Relaxed structures: I4/mmm OsAl2(001) on Fm-3m KCl(100)

2 cells of OsAl2(001) on 1 of KCl(100), with [110] along [011]; the film is strained by −0.9% and −0.9% in the plane and +1.0% along its normal. The learned potential PET-MAD placed the film on the substrate, for up to three pairs of terminations. DFT then relaxed up to 6 Å on each side of the interface, with the rest of the substrate held and the rest of the film rigid, and the same atoms of each slab alone.

The interface (24 Al, 6 Cl, 6 K and 12 Os atoms), relaxed in r2SCAN+rVV10:
48
Lattice="4.4126 0 0 0 4.4126 0 0 0 56" pbc="T T F"
Cl 4.41 0.002 6.913
K 2.205 2.208 6.939
K 0.007 0.005 10.031
Cl 2.209 2.209 10.032
Cl 0 0 13.156
K 2.206 2.206 13.156
K 0 0 16.276
Cl 2.206 2.206 16.276
Cl 4.39 0.017 19.352
K 2.184 2.223 19.401
K 4.386 0.008 22.399
Cl 2.177 2.217 22.617
Al 2.165 2.228 25.628
Al 4.372 0.022 25.654
Os 2.165 0.022 27.029
Os 4.372 2.228 27.029
Al 4.371 0.022 28.316
Al 2.165 2.228 28.321
Al 2.165 0.022 29.802
Al 4.371 2.228 29.802
Os 4.371 0.022 31.146
Os 2.165 2.228 31.146
Al 2.164 0.021 32.492
Al 4.371 2.228 32.492
Al 4.37 0.022 33.986
Al 2.164 2.228 33.986
Os 2.165 0.022 35.332
Os 4.371 2.228 35.332
Al 4.371 0.021 36.677
Al 2.164 2.228 36.677
Al 2.164 0.022 38.172
Al 4.37 2.228 38.172
Os 4.371 0.022 39.518
Os 2.165 2.228 39.518
Al 2.164 0.021 40.863
Al 4.371 2.228 40.863
Al 4.37 0.022 42.358
Al 2.164 2.228 42.358
Os 2.165 0.022 43.704
Os 4.371 2.228 43.704
Al 4.372 0.022 45.013
Al 2.165 2.228 45.013
Al 2.167 0.023 46.516
Al 4.373 2.229 46.516
Os 4.374 0.022 47.84
Os 2.168 2.228 47.84
Al 2.169 0.023 49.173
Al 4.375 2.229 49.173

The strained slab of I4/mmm OsAl2(001) alone (24 Al and 12 Os atoms), relaxed in r2SCAN+rVV10:
36
Lattice="4.4126 0 0 0 4.4126 0 0 0 38.4" pbc="T T F"
Al 4.37 0.025 7.422
Al 2.164 2.232 7.422
Os 2.164 0.026 8.793
Os 4.37 2.232 8.793
Al 4.37 0.026 10.095
Al 2.164 2.232 10.095
Al 2.164 0.026 11.58
Al 4.37 2.232 11.58
Os 4.37 0.026 12.921
Os 2.164 2.232 12.921
Al 2.163 0.025 14.266
Al 4.37 2.231 14.266
Al 4.37 0.026 15.761
Al 2.163 2.232 15.761
Os 2.164 0.026 17.107
Os 4.37 2.232 17.107
Al 4.37 0.025 18.452
Al 2.163 2.231 18.452
Al 2.163 0.026 19.946
Al 4.37 2.232 19.946
Os 4.37 0.026 21.293
Os 2.164 2.232 21.293
Al 2.163 0.025 22.637
Al 4.37 2.231 22.637
Al 4.37 0.026 24.132
Al 2.163 2.232 24.132
Os 2.164 0.026 25.478
Os 4.37 2.232 25.478
Al 4.371 0.025 26.788
Al 2.165 2.232 26.788
Al 2.166 0.026 28.291
Al 4.373 2.232 28.291
Os 4.374 0.025 29.615
Os 2.167 2.232 29.615
Al 2.168 0.027 30.948
Al 4.375 2.233 30.948
